Relaxed structures from a DFT study of these cases:
- the etch reaction 1/2 Ga2O3(s) + 3 HCOOH(g) → Ga(HCOO)3(g) + 1.5 H2O(g) of bulk Ga2O3 (C2/m)
- a top Ga atom (originally bonded to 3 O) carrying 3 HCOO (the surface has 3 H on its O atoms) on bare β-Ga2O3(010)
- a top Ga atom (originally bonded to 3 O) carrying 2 HCOO (the surface has 2 H on its O atoms) on bare β-Ga2O3(010)
- the reaction Ga(HCOO)3* + 3 H* (on O) → Ga vacancy holding 3 H + Ga(HCOO)3(g) at a top Ga atom (originally bonded to 3 O) on bare β-Ga2O3(010)
- the reaction Ga(HCOO)2* + HCOOH(g) → Ga(HCOO)3* + H* (on O) at a top Ga atom (originally bonded to 3 O) on bare β-Ga2O3(010)
- the reaction Ga* + 3 HCOOH(g) → Ga vacancy holding 3 H + Ga(HCOO)3(g) at a top Ga atom (originally bonded to 3 O) on bare β-Ga2O3(010)

They can include metastable forms and reference structures, such as a clean host or a free molecule. Learned potentials proposed many of the starting structures, and made any amorphous part.

A slab (3 C, 48 Ga, 6 H and 78 O atoms), relaxed in r2SCAN+rVV10 with the first 40 atoms held:
135
Lattice="11.595 0 0 -2.9132 11.8541 0 0 0 27.5" pbc="T T F"
O 1.456 0.069 6.014
O 7.253 0.069 6.014
O 1.499 3.641 6.036
O 7.296 3.641 6.036
O 4.134 3.983 6
O 9.931 3.983 6
O -1.263 7.878 6
O 4.535 7.878 6
O 1.372 8.219 6.035
O 7.17 8.219 6.035
O 1.416 11.791 6.014
O 7.213 11.791 6.014
Ga 1.415 1.8 6.404
Ga 7.213 1.8 6.404
Ga -0.049 4.481 6.366
Ga 5.748 4.481 6.366
Ga 2.92 7.38 6.366
Ga 8.718 7.38 6.366
Ga 1.456 10.06 6.404
Ga 7.253 10.06 6.404
Ga 4.34 0.983 7.488
Ga 10.137 0.983 7.488
Ga 3.006 4.064 7.471
Ga 8.803 4.064 7.471
Ga -0.135 7.796 7.471
Ga 5.663 7.796 7.471
Ga -1.469 10.877 7.488
Ga 4.329 10.877 7.488
O 0.099 5.854 7.574
O 5.896 5.854 7.574
O 2.772 6.006 7.574
O 8.57 6.006 7.574
O 0.068 2.008 7.723
O 5.866 2.008 7.723
O 2.818 2.07 7.684
O 8.616 2.07 7.684
O 0.053 9.79 7.684
O 5.85 9.79 7.684
O 2.803 9.852 7.722
O 8.6 9.852 7.722
O 4.188 4.082 9.046
O 9.997 4.08 9.018
O 4.291 0.011 9.115
O 10.094 0.008 9.105
O 1.567 3.882 9.094
O 7.34 3.872 9.122
O -1.327 7.784 9.056
O 4.497 7.8 9.085
O 1.297 7.986 9.124
O 7.107 7.997 9.145
O -1.423 11.839 9.103
O 4.354 11.807 9.139
Ga 1.34 1.896 9.24
Ga 0.021 4.911 9.176
Ga 5.802 4.924 9.184
Ga 8.647 6.945 9.181
Ga 2.869 6.963 9.185
Ga 1.532 9.961 9.19
Ga 7.322 9.966 9.241
Ga 7.125 1.871 9.284
Ga 2.981 4.031 10.517
Ga 8.815 3.991 10.481
Ga 10.103 1.038 10.627
O 2.774 2.073 10.622
O 8.59 2.085 10.586
Ga -0.164 7.79 10.553
Ga 5.678 7.851 10.607
O 0.046 9.782 10.625
Ga 4.297 1.023 10.658
O 0.133 1.879 10.712
O 0.029 5.916 10.682
O 5.838 5.948 10.694
O 8.594 5.897 10.672
O 2.839 5.95 10.688
O 5.892 9.802 10.701
O 2.706 9.934 10.728
O 8.533 9.988 10.742
Ga 4.323 10.808 10.686
Ga -1.48 10.896 10.66
O 5.938 1.816 10.79
O 1.488 3.915 12.04
O 4.23 3.967 12.018
O 10.01 3.986 12.021
O -1.389 7.862 12.086
O 1.371 7.963 12.146
Ga 1.348 9.936 12.064
O 1.562 0.022 12.229
O 9.965 0.067 12.225
O 7.19 3.8 12.162
Ga 5.737 4.938 12.231
Ga 8.666 6.873 12.247
O 4.433 7.896 12.17
O 7.175 7.98 12.163
O 1.341 11.837 12.229
Ga 1.201 1.952 12.34
Ga -0.032 4.962 12.293
Ga 2.875 6.878 12.306
Ga 7.441 10.007 12.297
O 4.32 11.788 12.295
Ga 6.84 1.866 12.52
H 5.034 11.45 12.856
Ga 8.687 4.017 13.308
Ga 2.898 4.109 13.342
Ga -0.143 7.746 13.51
Ga 10.047 1.273 13.638
Ga 5.66 7.91 13.551
O 0.257 9.616 13.602
Ga 4.059 1.12 13.727
O 0.003 2.091 13.728
O 8.485 2.233 13.731
O 2.69 2.325 13.653
O 8.505 5.773 13.74
O 5.98 6.02 13.744
Ga -1.149 10.819 13.733
O 2.995 5.83 13.778
O -0.004 5.968 13.773
O 6.251 9.68 13.792
O 8.744 10.186 13.819
O 5.655 1.864 13.912
H 6.972 5.915 13.945
O 2.917 0.02 14.896
O -1.315 8.188 15.099
Ga 7.509 9.754 15.206
O 9.977 0.218 15.276
O 4.81 7.988 15.315
H 0.499 11.183 15.356
C 9.321 7.538 15.576
O 8.151 8.007 15.738
H 9.477 6.51 15.911
C 10.914 0.196 16.142
C 5.066 8.718 16.308
H -0.273 1.13 16.538
O 6.045 9.484 16.501
O 8.452 10.949 16.523
H 4.334 8.67 17.126

A molecule (3 C, 1 Ga, 3 H and 6 O atoms), relaxed in r2SCAN+rVV10:
13
pbc="F F F"
Ga 0.001 0 0
O -1.113 -0.368 1.637
C -0.778 0.776 2.056
O -0.016 1.494 1.35
H -1.144 1.14 3.02
O 0.195 -1.881 -0.693
C 1.31 -1.927 -0.1
O 1.707 -0.918 0.548
H 1.923 -2.831 -0.147
O 0.674 1.015 -1.604
C -0.532 1.151 -1.956
O -1.446 0.657 -1.238
H -0.781 1.692 -2.873
